Relaxed structures from a DFT study of the gas-phase abstraction TiCpCl3 + CH3 → TiCpCl2 + CH3Cl

They can include metastable forms and fragments. Learned potentials proposed many of the starting structures.

A free molecule (5 C, 2 Cl, 5 H and 1 Ti atoms, doublet), relaxed in ωB97X-D3(BJ):
13
pbc="F F F"
Ti -0.919 -0.619 0.739
C 0.518 1.178 0.473
H 0.57 1.955 1.236
C -0.368 1.154 -0.637
H -1.131 1.898 -0.862
C -0.133 -0.043 -1.364
H -0.669 -0.367 -2.257
C 0.912 -0.748 -0.713
H 1.3 -1.726 -0.997
C 1.313 0.004 0.418
H 2.061 -0.299 1.15
Cl -0.434 -2.493 1.855
Cl -3.02 0.104 0.96

The products' complex (6 C, 3 Cl, 8 H and 1 Ti atoms, doublet), relaxed in ωB97X-D3(BJ):
18
pbc="F F F"
Ti -0.35 -0.486 -0.201
C 1.752 -0.011 -1.119
H 2.645 -0.448 -0.672
C 0.923 -0.624 -2.092
H 1.075 -1.612 -2.528
C -0.168 0.253 -2.355
H -1.003 0.06 -3.029
C -0.007 1.407 -1.545
H -0.702 2.243 -1.48
C 1.176 1.24 -0.785
H 1.564 1.945 -0.049
Cl -2.609 -0.234 0.002
Cl 0.057 0.641 2.062
Cl 0.176 -2.539 0.642
C -0.99 -0.327 3.144
H -0.881 0.093 4.15
H -2.015 -0.236 2.767
H -0.641 -1.364 3.089

The reactants' complex (6 C, 3 Cl, 8 H and 1 Ti atoms, doublet), relaxed in ωB97X-D3(BJ):
18
pbc="F F F"
Ti -0.154 0.04 -1.377
C -2.023 0.07 -0.004
H -2.859 -0.579 -0.264
C -1.822 1.395 -0.465
H -2.48 1.944 -1.135
C -0.572 1.842 0.025
H -0.095 2.794 -0.207
C -0.014 0.804 0.82
H 0.962 0.815 1.301
C -0.91 -0.287 0.803
H -0.743 -1.255 1.272
Cl -0.153 -2.167 -1.527
Cl 1.975 0.603 -1.561
Cl -1.02 0.67 -3.31
C 2.457 -1.656 1.412
H 1.921 -2.168 0.61
H 3.164 -0.862 1.161
H 2.367 -2.002 2.445
